Relaxed point defects in Ba2Y2O5 (C2/m)

Each is one defect in a periodic cell, named by the atoms that it adds and removes. Nearby atoms may have rearranged, and its site needn't be the most stable one. Unless it was free, the lattice is the bulk crystal's, which may come from another functional.

K in place of one Ba atom (Ba15KO40Y16, charge -1), loosely relaxed in r2SCAN:
72
Lattice="3.9297 -8.5982 -5.8923 -3.9297 -8.5982 5.8923 -12.3456 0 0.0025" pbc="T T T"
K -3.932 -8.598 -5.73
O -4.72 -10.822 -4.258
O 1.45 -8.594 -4.283
O -4.724 -6.373 -4.257
O -7.993 -10.744 -3.645
O -1.805 -8.6 -3.612
O -7.994 -6.46 -3.644
Y -2.508 -10.733 -3.496
Y -8.648 -8.602 -3.454
Y -2.511 -6.467 -3.496
Y 0.236 -12.901 -2.427
Y -5.934 -10.758 -2.447
Y 0.232 -8.602 -2.443
Y -5.938 -6.445 -2.445
Y 0.235 -4.301 -2.429
O -6.608 -12.893 -2.261
O -0.41 -10.752 -2.254
O -6.6 -8.602 -2.256
O -0.411 -6.451 -2.256
O -6.609 -4.308 -2.263
O -9.871 -12.899 -1.622
O -3.702 -10.733 -1.62
O -9.863 -8.605 -1.614
O -3.701 -6.477 -1.617
O -9.872 -4.312 -1.623
Ba -10.579 -15.104 -0.146
Ba -4.471 -12.896 -0.123
Ba -10.657 -10.756 -0.121
Ba -4.494 -8.604 -0.145
Ba -10.658 -6.45 -0.122
Ba -4.475 -4.304 -0.128
Ba -10.579 -2.099 -0.145
O -6.133 -14.991 0.009
O -12.335 -12.908 0
O -6.177 -10.751 0.007
O -12.335 -8.601 0.005
O -6.176 -6.452 0.008
O -12.336 -4.294 -0.003
O -6.135 -2.211 0.005
Ba -1.681 -15.064 0.121
Ba -7.865 -12.9 0.132
Ba -1.688 -10.744 0.123
Ba -7.866 -8.6 0.147
Ba -1.684 -6.457 0.123
Ba -7.861 -4.301 0.129
Ba -1.682 -2.134 0.126
O -2.469 -12.9 1.618
O -8.648 -10.749 1.626
O -2.482 -8.597 1.582
O -8.648 -6.444 1.627
O -2.471 -4.295 1.616
O -5.754 -12.905 2.272
O -11.935 -10.755 2.265
O -5.764 -8.6 2.253
O -11.932 -6.445 2.265
O -5.753 -4.297 2.271
Y -12.581 -12.906 2.425
Y -6.407 -10.758 2.433
Y -6.408 -6.442 2.437
Y -12.584 -4.294 2.424
Y -12.556 -8.599 2.484
Y -3.685 -8.601 3.432
Y -9.871 -10.754 3.478
Y -9.875 -6.449 3.474
O -4.349 -10.745 3.625
O -10.481 -8.601 3.587
O -4.347 -6.456 3.624
O -13.844 -8.604 4.24
O -7.621 -10.753 4.273
O -7.624 -6.456 4.275
Ba -8.52 -8.604 5.775
O -3.928 -8.6 5.888

K in place of one Ba atom (Ba15KO40Y16, charge +1), loosely relaxed in r2SCAN:
72
Lattice="3.9297 -8.5982 -5.8923 -3.9297 -8.5982 5.8923 -12.3456 0 0.0025" pbc="T T T"
O -8.387 -8.616 -5.85
O 1.446 -8.593 -4.29
O -4.711 -6.363 -4.236
O -7.937 -10.742 -3.62
O -1.754 -8.596 -3.591
O -7.975 -6.449 -3.62
Y -8.633 -8.592 -3.454
Y -2.491 -6.46 -3.456
Y -2.346 -10.73 -3.343
Y -5.933 -6.451 -2.458
Y 0.265 -12.936 -2.427
Y 0.263 -8.565 -2.437
Y 0.235 -4.288 -2.407
O -6.582 -12.896 -2.27
O -0.368 -10.754 -2.215
Y -6.061 -10.749 -2.224
O -6.597 -8.596 -2.239
O -0.409 -6.429 -2.235
O -6.589 -4.296 -2.224
O -3.844 -10.748 -1.787
O -9.867 -12.92 -1.637
O -9.86 -8.591 -1.619
O -3.696 -6.462 -1.582
O -9.885 -4.299 -1.623
Ba -10.658 -10.76 -0.189
Ba -10.61 -15.11 -0.139
Ba -4.473 -12.923 -0.1
Ba -4.5 -8.578 -0.125
Ba -10.7 -6.467 -0.113
Ba -4.478 -4.365 -0.13
Ba -10.543 -2.097 -0.139
K -7.867 -16.935 0.044
O -6.1 -14.957 0.039
O -12.343 -12.915 0.005
O -6.246 -10.753 -0.041
O -12.344 -8.602 0.025
O -6.149 -6.485 0.033
O -12.312 -4.284 0.031
Ba -1.67 -15.069 0.149
Ba -1.682 -6.465 0.147
Ba -7.893 -4.52 0.066
Ba -7.89 -12.932 0.15
Ba -1.703 -10.74 0.166
Ba -7.902 -8.586 0.183
O -6.582 -2.143 0.201
Ba -1.69 -2.132 0.164
O -7.931 -2.105 0.953
O -2.477 -12.871 1.626
O -8.646 -10.762 1.623
O -2.504 -8.621 1.589
O -8.646 -6.471 1.645
O -2.474 -4.302 1.603
O -11.943 -10.763 2.215
O -5.79 -12.875 2.297
O -5.802 -8.631 2.268
O -11.923 -6.455 2.288
O -5.716 -4.297 2.265
Y -12.598 -12.911 2.415
Y -12.562 -4.302 2.418
Y -6.465 -10.759 2.521
Y -12.574 -8.604 2.473
Y -6.391 -6.459 2.483
Y -9.917 -10.749 3.354
Y -3.698 -8.619 3.451
Y -9.871 -6.454 3.463
O -10.473 -8.613 3.591
O -4.352 -6.475 3.633
O -4.382 -10.748 3.687
O -13.872 -8.629 4.229
O -7.616 -6.461 4.308
O -7.803 -10.762 4.358
Ba -8.519 -8.54 5.774
